Relaxed point defects in LuWO4Cl (P4/nmm)

Each is one defect in a periodic cell, named by the atoms that it adds and removes. Nearby atoms may have rearranged, and its site needn't be the most stable one. Unless it was free, the lattice is the bulk crystal's, which may come from another functional.

Hf in place of one Lu atom (Cl8HfLu7O32W8, charge -1, atomic moments summing to 1.7 μB), loosely relaxed in r2SCAN:
56
Lattice="0 0 -10.569 7.2098 7.2098 -5.2845 7.2098 -7.2098 -5.2845" pbc="T T T"
Cl 12.586 -1.816 -19.703
Lu 12.599 -1.818 -17.151
O 10.474 -1.844 -16.869
O 12.608 0.353 -16.91
W 12.614 1.801 -15.871
W 9.015 -1.84 -15.823
O 9.014 -3.393 -14.863
O 6.966 -5.41 -14.822
O 9.016 -0.365 -14.789
O 6.84 1.8 -14.801
O 11.187 1.8 -14.806
O 9.016 3.964 -14.791
Lu 9.014 1.799 -14.556
Cl 5.374 -1.791 -14.418
Cl 9.008 1.801 -11.98
Lu 5.39 -1.792 -11.866
O 5.397 -3.963 -11.627
O 3.264 -1.764 -11.584
O 7.565 -1.783 -11.633
O 10.464 -1.784 -11.629
O 5.383 0.366 -11.584
O 12.644 0.365 -11.585
O 5.38 3.234 -11.585
O 7.564 5.381 -11.631
W 9.013 -1.797 -10.596
W 9.013 5.397 -10.595
W 1.805 -1.77 -10.539
W 5.372 1.8 -10.524
O 6.873 -5.408 -9.57
O 9.014 -3.273 -9.589
O 1.803 -0.218 -9.579
O 9.009 -0.358 -9.54
O 3.847 1.799 -9.538
O 6.814 1.802 -9.466
O 11.206 1.799 -9.465
O 9.012 3.959 -9.539
Hf 1.8 1.799 -9.296
Lu 9.011 1.8 -9.269
Cl 5.447 -1.83 -9.132
Cl 5.445 5.428 -9.133
Cl 1.813 1.799 -6.851
Cl 9.006 1.798 -6.716
Lu 5.428 -1.818 -6.577
Lu 5.429 5.417 -6.578
O 5.434 -3.976 -6.299
O 3.253 -1.826 -6.346
O 7.555 -1.846 -6.297
O 5.421 0.352 -6.338
O 5.421 3.247 -6.337
O 7.556 5.443 -6.299
W 5.413 1.8 -5.298
W 5.439 -5.411 -5.238
O 1.804 -0.336 -4.305
O 3.945 1.8 -4.28
Lu 1.804 1.8 -3.957
Cl 1.807 1.799 -1.412

Hf in place of one Lu atom (Cl8HfLu7O32W8, charge -3), loosely relaxed in r2SCAN:
56
Lattice="0 0 -10.569 7.2098 7.2098 -5.2845 7.2098 -7.2098 -5.2845" pbc="T T T"
Cl 12.541 -1.856 -19.7
Lu 12.597 -1.818 -17.149
O 10.476 -1.863 -16.855
O 12.599 0.346 -16.915
W 12.608 1.801 -15.865
W 9.016 -1.835 -15.796
O 6.965 -5.411 -14.806
O 9.007 -3.393 -14.836
O 6.852 1.799 -14.771
O 11.183 1.801 -14.775
O 9.021 -0.361 -14.747
O 9.019 3.961 -14.746
Hf 9.006 -5.409 -14.559
Lu 9.019 1.799 -14.53
Cl 5.326 -1.75 -14.416
Cl 9.007 1.798 -11.958
Lu 5.39 -1.791 -11.864
O 7.564 -1.782 -11.662
O 10.469 -1.782 -11.658
O 7.562 5.378 -11.659
O 5.39 -3.955 -11.632
O 3.268 -1.749 -11.568
O 5.386 0.347 -11.553
O 12.634 0.347 -11.552
O 5.384 3.253 -11.552
W 9.015 -1.796 -10.611
W 9.015 5.394 -10.611
W 1.808 -1.775 -10.509
W 5.378 1.8 -10.492
O 6.878 -5.408 -9.56
O 9.018 -3.283 -9.599
O 9.006 -0.349 -9.546
O 1.799 -0.217 -9.549
O 3.83 1.801 -9.522
O 9.008 3.948 -9.546
O 6.817 1.801 -9.407
O 11.194 1.8 -9.405
Lu 9.006 1.799 -9.246
Cl 5.498 -1.878 -9.13
Cl 5.495 5.482 -9.129
Cl 1.814 1.803 -6.817
Cl 9.006 1.798 -6.686
Lu 5.431 -1.815 -6.575
Lu 5.433 5.416 -6.575
O 3.257 -1.832 -6.378
O 5.426 -3.957 -6.268
O 7.554 -1.856 -6.282
O 5.427 0.345 -6.34
O 5.431 3.255 -6.338
O 7.557 5.456 -6.282
W 5.424 1.8 -5.287
W 5.423 -5.41 -5.208
O 1.81 -0.327 -4.317
O 3.948 1.801 -4.261
Lu 1.807 1.799 -3.946
Cl 1.8 1.798 -1.408

Hf in place of one Lu atom (Cl8HfLu7O32W8, charge -2, atomic moments summing to 2.6 μB), relaxed in r2SCAN:
56
Lattice="0 0 -10.569 7.2098 7.2098 -5.2845 7.2098 -7.2098 -5.2845" pbc="T T T"
Cl 12.568 -1.828 -19.706
O 10.487 -1.837 -16.864
O 12.615 0.347 -16.915
W 12.611 1.8 -15.872
W 9.017 -1.841 -15.827
O 9.015 -3.395 -14.865
O 6.966 -5.407 -14.804
O 9.017 -0.354 -14.798
O 6.84 1.799 -14.797
O 11.184 1.801 -14.799
O 9.013 3.953 -14.8
Lu 9.013 1.799 -14.548
Cl 5.355 -1.778 -14.421
Cl 9.012 1.8 -11.977
Lu 5.399 -1.786 -11.869
Lu 12.626 -1.786 -11.867
Lu 5.403 5.385 -11.869
O 5.404 -3.958 -11.63
O 3.274 -1.775 -11.579
O 7.565 -1.791 -11.649
O 10.461 -1.79 -11.647
O 5.392 0.361 -11.586
O 12.628 0.363 -11.586
O 5.399 3.237 -11.586
O 7.569 5.39 -11.649
W 9.012 -1.798 -10.597
W 9.016 5.398 -10.598
W 1.804 -1.769 -10.543
W 5.377 1.799 -10.515
O 6.871 -5.41 -9.565
O 9.011 -3.275 -9.58
O 1.802 -0.216 -9.581
O 9.009 -0.353 -9.537
O 3.848 1.797 -9.519
O 9.016 3.954 -9.537
O 6.819 1.807 -9.447
O 11.203 1.795 -9.446
Hf 1.802 1.799 -9.301
Lu 9.011 1.801 -9.265
Cl 5.463 -1.837 -9.136
Cl 5.464 5.437 -9.135
Cl 1.807 1.8 -6.842
Cl 9.008 1.799 -6.709
Lu 5.42 -1.823 -6.583
O 3.254 -1.82 -6.364
O 5.424 -3.972 -6.301
O 7.547 -1.835 -6.292
O 5.412 0.348 -6.344
O 5.412 3.253 -6.343
O 7.544 5.434 -6.293
W 5.413 1.8 -5.301
W 5.436 -5.409 -5.23
O 1.805 -0.334 -4.296
O 3.944 1.801 -4.277
Lu 1.802 1.8 -3.966
Cl 1.803 1.799 -1.416
